Relaxed crystal structures

CuSi2N3 (Cmc21), relaxed in r2SCAN:
{"group": "Cmc2_1", "cell": {"a": 9.214, "b": 5.302, "c": 4.866}, "sites": [["Cu", "4a", 0, 0.3688, 0], ["Si", "8b", 0.168, 0.8408, -0.0171], ["N", "8b", 0.199, 0.8591, 0.3394], ["N", "4a", 0, 0.2616, 0.399]]}

YbSiN2 (P21/c), relaxed in r2SCAN:
{"group": "P2_1/c", "cell": {"a": 5.567, "b": 7.211, "c": 5.359, "beta": 111.34}, "sites": [["Yb", "4e", 0.3451, 0.5923, 0.1797], ["Si", "4e", 0.0994, 0.1425, 0.096], ["N", "4e", 0.2288, 0.5782, 0.5661], ["N", "4e", 0.192, 0.1831, 0.4341]]}

Li4CrSi5N10 (Cm), relaxed in r2SCAN:
{"group": "Cm", "cell": {"a": 5.39, "b": 15.102, "c": 4.825, "beta": 89.53}, "sites": [["Cr", "2a", 0.3471, 0, 0.0177], ["Li", "4b", 0.8403, 0.1004, 0.0059], ["Si", "4b", 0.333, 0.2011, 0], ["Si", "2a", 0.6612, 0, 0.5137], ["Li", "4b", 0.1548, 0.1007, 0.4938], ["Si", "4b", 0.6679, 0.1981, 0.4989], ["N", "2a", 0.367, 0, 0.3645], ["N", "2a", 0.6322, 0, 0.8782], ["N", "4b", 0.7922, 0.0986, 0.4274], ["N", "4b", 0.2069, 0.1008, 0.9184], ["N", "4b", 0.367, 0.2187, 0.359], ["N", "4b", 0.6326, 0.2181, 0.8591]]}

VSi19CN29H10 (P1), relaxed in r2SCAN:
{"group": "P1", "cell": {"a": 9.232, "b": 7.293, "c": 10.542, "alpha": 105.5, "beta": 115.8, "gamma": 90.48}, "sites": [["V", "1a", 0.2076, 0.934, 0.0684], ["Si", "1a", 0.4064, 0.5356, 0.466], ["Si", "1a", 0.6063, 0.1377, 0.8616], ["Si", "1a", 0.8091, 0.7381, 0.2651], ["Si", "1a", 0.0051, 0.3346, 0.662], ["Si", "1a", 0.844, 0.9371, 0.0618], ["Si", "1a", 0.0618, 0.5393, 0.4634], ["Si", "1a", 0.2588, 0.1372, 0.8613], ["Si", "1a", 0.4606, 0.7348, 0.2697], ["Si", "1a", 0.6575, 0.3389, 0.665], ["Si", "1a", 0.2393, 0.365, 0.1351], ["Si", "1a", 0.441, 0.9641, 0.5371], ["Si", "1a", 0.6411, 0.5619, 0.9368], ["Si", "1a", 0.8456, 0.1675, 0.3388], ["Si", "1a", 0.0422, 0.7568, 0.7347], ["Si", "1a", 0.8947, 0.3644, 0.1361], ["Si", "1a", 0.0906, 0.9616, 0.5363], ["Si", "1a", 0.2927, 0.5548, 0.9326], ["Si", "1a", 0.5005, 0.1664, 0.342], ["Si", "1a", 0.6928, 0.7637, 0.7362], ["C", "1a", 0.9478, 0.5704, 0.2883], ["N", "1a", 0.3109, 0.1662, 0.1955], ["N", "1a", 0.5078, 0.7603, 0.5874], ["N", "1a", 0.7058, 0.358, 0.9859], ["N", "1a", 0.9034, 0.9649, 0.3928], ["N", "1a", 0.1049, 0.5565, 0.7913], ["N", "1a", 0.8787, 0.1573, 0.1873], ["N", "1a", 0.0885, 0.7611, 0.595], ["N", "1a", 0.2855, 0.3558, 0.9905], ["N", "1a", 0.4794, 0.9599, 0.3879], ["N", "1a", 0.6819, 0.5609, 0.7897], ["N", "1a", 0.351, 0.559, 0.2898], ["N", "1a", 0.555, 0.1595, 0.688], ["N", "1a", 0.7407, 0.7636, 0.0868], ["N", "1a", 0.9592, 0.3612, 0.492], ["N", "1a", 0.1579, 0.9556, 0.8883], ["N", "1a", 0.1321, 0.1589, 0.6903], ["N", "1a", 0.3349, 0.7488, 0.0899], ["N", "1a", 0.5364, 0.3619, 0.4912], ["N", "1a", 0.7308, 0.9596, 0.8871], ["N", "1a", 0.0329, 0.3401, 0.0618], ["N", "1a", 0.2356, 0.9677, 0.4743], ["N", "1a", 0.4325, 0.5559, 0.8674], ["N", "1a", 0.6373, 0.1664, 0.2734], ["N", "1a", 0.8371, 0.7625, 0.6732], ["N", "1a", 0.2486, 0.4596, 0.4921], ["N", "1a", 0.4376, 0.0574, 0.8746], ["N", "1a", 0.6396, 0.6622, 0.2825], ["N", "1a", 0.8368, 0.2584, 0.6765], ["N", "1a", 0.0249, 0.85, 0.0744], ["H", "1a", 0.9788, 0.3084, 0.9499], ["H", "1a", 0.1775, 0.9201, 0.362], ["H", "1a", 0.3776, 0.5379, 0.7565], ["H", "1a", 0.5823, 0.143, 0.1622], ["H", "1a", 0.7831, 0.7442, 0.5625], ["H", "1a", 0.249, 0.3218, 0.4963], ["H", "1a", 0.4374, 0.918, 0.8747], ["H", "1a", 0.6417, 0.5224, 0.2817], ["H", "1a", 0.8349, 0.1189, 0.6763], ["H", "1a", 0.0278, 0.7161, 0.0884]]}

ReSi18N30H11 (P1), relaxed in r2SCAN:
{"group": "P1", "cell": {"a": 9.259, "b": 7.327, "c": 10.508, "alpha": 105.37, "beta": 116.02, "gamma": 90.04}, "sites": [["Re", "1a", 0.2213, 0.933, 0.0759], ["Si", "1a", 0.4063, 0.5394, 0.4637], ["Si", "1a", 0.6085, 0.137, 0.8624], ["Si", "1a", 0.8029, 0.7405, 0.259], ["Si", "1a", 0.0036, 0.3358, 0.663], ["Si", "1a", 0.0549, 0.5368, 0.4597], ["Si", "1a", 0.26, 0.1374, 0.8602], ["Si", "1a", 0.4725, 0.7332, 0.2732], ["Si", "1a", 0.657, 0.3406, 0.6669], ["Si", "1a", 0.2392, 0.3769, 0.136], ["Si", "1a", 0.4408, 0.9638, 0.5353], ["Si", "1a", 0.6422, 0.5642, 0.9415], ["Si", "1a", 0.8494, 0.1655, 0.339], ["Si", "1a", 0.0368, 0.7522, 0.7299], ["Si", "1a", 0.8952, 0.3694, 0.1367], ["Si", "1a", 0.0904, 0.9613, 0.5353], ["Si", "1a", 0.2973, 0.5472, 0.928], ["Si", "1a", 0.5048, 0.1744, 0.3436], ["Si", "1a", 0.692, 0.7609, 0.7375], ["N", "1a", 0.1057, 0.5566, 0.7918], ["N", "1a", 0.3121, 0.1827, 0.2023], ["N", "1a", 0.5076, 0.7598, 0.5842], ["N", "1a", 0.708, 0.3548, 0.9872], ["N", "1a", 0.9074, 0.9618, 0.3895], ["N", "1a", 0.9336, 0.5655, 0.2883], ["N", "1a", 0.9055, 0.1824, 0.2077], ["N", "1a", 0.0826, 0.7574, 0.5888], ["N", "1a", 0.282, 0.353, 0.9879], ["N", "1a", 0.47, 0.9611, 0.378], ["N", "1a", 0.6815, 0.5592, 0.7905], ["N", "1a", 0.3564, 0.5645, 0.2892], ["N", "1a", 0.5558, 0.1575, 0.6861], ["N", "1a", 0.7231, 0.7541, 0.0877], ["N", "1a", 0.9564, 0.3637, 0.4925], ["N", "1a", 0.1577, 0.9503, 0.8845], ["N", "1a", 0.1289, 0.1563, 0.689], ["N", "1a", 0.3603, 0.7411, 0.0891], ["N", "1a", 0.5362, 0.3649, 0.492], ["N", "1a", 0.7236, 0.9549, 0.8827], ["N", "1a", 0.0354, 0.3637, 0.0689], ["N", "1a", 0.2349, 0.963, 0.473], ["N", "1a", 0.4296, 0.5333, 0.8561], ["N", "1a", 0.6411, 0.1707, 0.2742], ["N", "1a", 0.8344, 0.7595, 0.6716], ["N", "1a", 0.2394, 0.4625, 0.4776], ["N", "1a", 0.438, 0.0592, 0.8749], ["N", "1a", 0.6593, 0.6696, 0.3119], ["N", "1a", 0.8356, 0.2591, 0.6754], ["N", "1a", 0.0577, 0.8531, 0.0841], ["H", "1a", 0.981, 0.365, 0.9616], ["H", "1a", 0.1763, 0.9279, 0.3606], ["H", "1a", 0.3756, 0.5096, 0.7445], ["H", "1a", 0.5866, 0.1299, 0.1613], ["H", "1a", 0.7791, 0.7446, 0.5604], ["H", "1a", 0.2363, 0.3217, 0.4723], ["H", "1a", 0.4414, 0.9209, 0.876], ["H", "1a", 0.6611, 0.5299, 0.31], ["H", "1a", 0.8403, 0.1254, 0.6868], ["H", "1a", 0.9319, 0.0579, 0.1572], ["H", "1a", 0.7451, 0.9119, 0.9751]]}

GeReSi17N30H11 (P1), relaxed in r2SCAN:
{"group": "P1", "cell": {"a": 9.279, "b": 7.333, "c": 10.551, "alpha": 105.42, "beta": 115.93, "gamma": 90.02}, "sites": [["Re", "1a", 0.2206, 0.9335, 0.0749], ["Si", "1a", 0.4063, 0.5394, 0.4632], ["Si", "1a", 0.6082, 0.1357, 0.8619], ["Si", "1a", 0.8049, 0.7432, 0.2637], ["Si", "1a", 0.0022, 0.3355, 0.663], ["Si", "1a", 0.0556, 0.5373, 0.4607], ["Si", "1a", 0.2598, 0.1383, 0.8604], ["Si", "1a", 0.4713, 0.7331, 0.2729], ["Si", "1a", 0.6566, 0.3387, 0.6643], ["Si", "1a", 0.2396, 0.3766, 0.1367], ["Si", "1a", 0.4408, 0.9647, 0.5354], ["Ge", "1a", 0.6434, 0.5708, 0.9445], ["Si", "1a", 0.851, 0.1655, 0.342], ["Si", "1a", 0.0362, 0.7533, 0.7296], ["Si", "1a", 0.897, 0.367, 0.1401], ["Si", "1a", 0.0923, 0.9624, 0.538], ["Si", "1a", 0.2915, 0.5477, 0.9272], ["Si", "1a", 0.5048, 0.1734, 0.3431], ["Si", "1a", 0.6923, 0.7618, 0.7342], ["N", "1a", 0.1001, 0.557, 0.7922], ["N", "1a", 0.3134, 0.1821, 0.2014], ["N", "1a", 0.5076, 0.7601, 0.5827], ["N", "1a", 0.7104, 0.3482, 0.9913], ["N", "1a", 0.909, 0.9632, 0.3945], ["N", "1a", 0.9332, 0.5653, 0.2897], ["N", "1a", 0.9099, 0.1821, 0.2128], ["N", "1a", 0.0845, 0.7574, 0.5902], ["N", "1a", 0.2801, 0.3534, 0.9878], ["N", "1a", 0.4695, 0.9611, 0.3781], ["N", "1a", 0.685, 0.5591, 0.785], ["N", "1a", 0.3564, 0.564, 0.2892], ["N", "1a", 0.5558, 0.1584, 0.6864], ["N", "1a", 0.7291, 0.7742, 0.0977], ["N", "1a", 0.9575, 0.3648, 0.494], ["N", "1a", 0.1583, 0.9501, 0.8842], ["N", "1a", 0.1291, 0.1576, 0.6903], ["N", "1a", 0.3578, 0.7404, 0.0892], ["N", "1a", 0.5348, 0.3636, 0.4906], ["N", "1a", 0.722, 0.9529, 0.8801], ["N", "1a", 0.0365, 0.3629, 0.0718], ["N", "1a", 0.2356, 0.9642, 0.4748], ["N", "1a", 0.4198, 0.5374, 0.8525], ["N", "1a", 0.6429, 0.1703, 0.2762], ["N", "1a", 0.8347, 0.7659, 0.6696], ["N", "1a", 0.2395, 0.4633, 0.4772], ["N", "1a", 0.4365, 0.0593, 0.8727], ["N", "1a", 0.6577, 0.6693, 0.3107], ["N", "1a", 0.8334, 0.2549, 0.6712], ["N", "1a", 0.0564, 0.8557, 0.0824], ["H", "1a", 0.9809, 0.3608, 0.9644], ["H", "1a", 0.1766, 0.9308, 0.3629], ["H", "1a", 0.3695, 0.5139, 0.7417], ["H", "1a", 0.5903, 0.1233, 0.1639], ["H", "1a", 0.7806, 0.7507, 0.5589], ["H", "1a", 0.2363, 0.3225, 0.4715], ["H", "1a", 0.4386, 0.9209, 0.8734], ["H", "1a", 0.6604, 0.5304, 0.3105], ["H", "1a", 0.8372, 0.1201, 0.68], ["H", "1a", 0.932, 0.0558, 0.1606], ["H", "1a", 0.7488, 0.9143, 0.9746]]}

ReSi18N30H11 (P1), relaxed in r2SCAN:
{"group": "P1", "cell": {"a": 7.228, "b": 7.324, "c": 11.769, "alpha": 93.88, "beta": 86.88, "gamma": 99.96}, "sites": [["Re", "1a", 0.0702, 0.9351, 0.1444], ["Si", "1a", 0.6749, 0.3418, 0.3382], ["Si", "1a", 0.282, 0.7384, 0.5416], ["Si", "1a", 0.8759, 0.1407, 0.7365], ["Si", "1a", 0.4772, 0.5421, 0.9288], ["Si", "1a", 0.4051, 0.2759, 0.1253], ["Si", "1a", 1, 0.6661, 0.337], ["Si", "1a", 0.5925, 0.0698, 0.5286], ["Si", "1a", 0.1916, 0.4686, 0.7294], ["Si", "1a", 0.0008, 0.3432, 0.1721], ["Si", "1a", 0.6055, 0.7283, 0.3735], ["Si", "1a", 0.203, 0.129, 0.5755], ["Si", "1a", 0.7948, 0.5307, 0.7739], ["Si", "1a", 0.4103, 0.9223, 0.9682], ["Si", "1a", 0.7255, 0.2665, 0.9633], ["Si", "1a", 0.336, 0.6518, 0.1621], ["Si", "1a", 0.9199, 0.0657, 0.3712], ["Si", "1a", 0.5261, 0.4586, 0.5657], ["Si", "1a", 0.1205, 0.8565, 0.7634], ["N", "1a", 0.9614, 0.1221, 0.2275], ["N", "1a", 0.5803, 0.5076, 0.4223], ["N", "1a", 0.1882, 0.9075, 0.622], ["N", "1a", 0.7822, 0.3051, 0.822], ["N", "1a", 0.3783, 0.7056, 0.0223], ["N", "1a", 0.6338, 0.0378, 0.9844], ["N", "1a", 0.2428, 0.418, 0.1688], ["N", "1a", 0.8473, 0.8251, 0.364], ["N", "1a", 0.4391, 0.222, 0.5657], ["N", "1a", 0.0378, 0.6213, 0.7648], ["N", "1a", 0.8808, 0.4622, 0.2752], ["N", "1a", 0.4817, 0.8545, 0.4703], ["N", "1a", 0.0788, 0.2565, 0.6698], ["N", "1a", 0.6608, 0.6503, 0.8568], ["N", "1a", 0.2832, 0.0556, 0.0687], ["N", "1a", 0.5402, 0.3769, 0.0159], ["N", "1a", 0.1609, 0.7626, 0.2313], ["N", "1a", 0.7373, 0.1738, 0.4196], ["N", "1a", 0.3463, 0.5709, 0.6217], ["N", "1a", 0.9423, 0.9711, 0.8106], ["N", "1a", 0.9298, 0.3316, 0.0367], ["N", "1a", 0.5386, 0.7193, 0.2342], ["N", "1a", 0.1275, 0.1286, 0.4372], ["N", "1a", 0.734, 0.514, 0.6317], ["N", "1a", 0.3281, 0.9257, 0.8354], ["N", "1a", 0.5238, 0.2225, 0.2386], ["N", "1a", 0.121, 0.6162, 0.4478], ["N", "1a", 0.7217, 0.022, 0.6371], ["N", "1a", 0.299, 0.4157, 0.8468], ["N", "1a", 0.9274, 0.8163, 0.0484], ["H", "1a", 0.0385, 0.3801, 0.9815], ["H", "1a", 0.6507, 0.7405, 0.1779], ["H", "1a", 0.2391, 0.1627, 0.3817], ["H", "1a", 0.8471, 0.5352, 0.5764], ["H", "1a", 0.4392, 0.9567, 0.7789], ["H", "1a", 0.5393, 0.0867, 0.2313], ["H", "1a", 0.1185, 0.477, 0.4493], ["H", "1a", 0.7116, 0.8829, 0.6445], ["H", "1a", 0.2958, 0.2767, 0.8486], ["H", "1a", 0.7269, 0.9507, 0.9929], ["H", "1a", 0.8313, 0.8766, 0.8424]]}
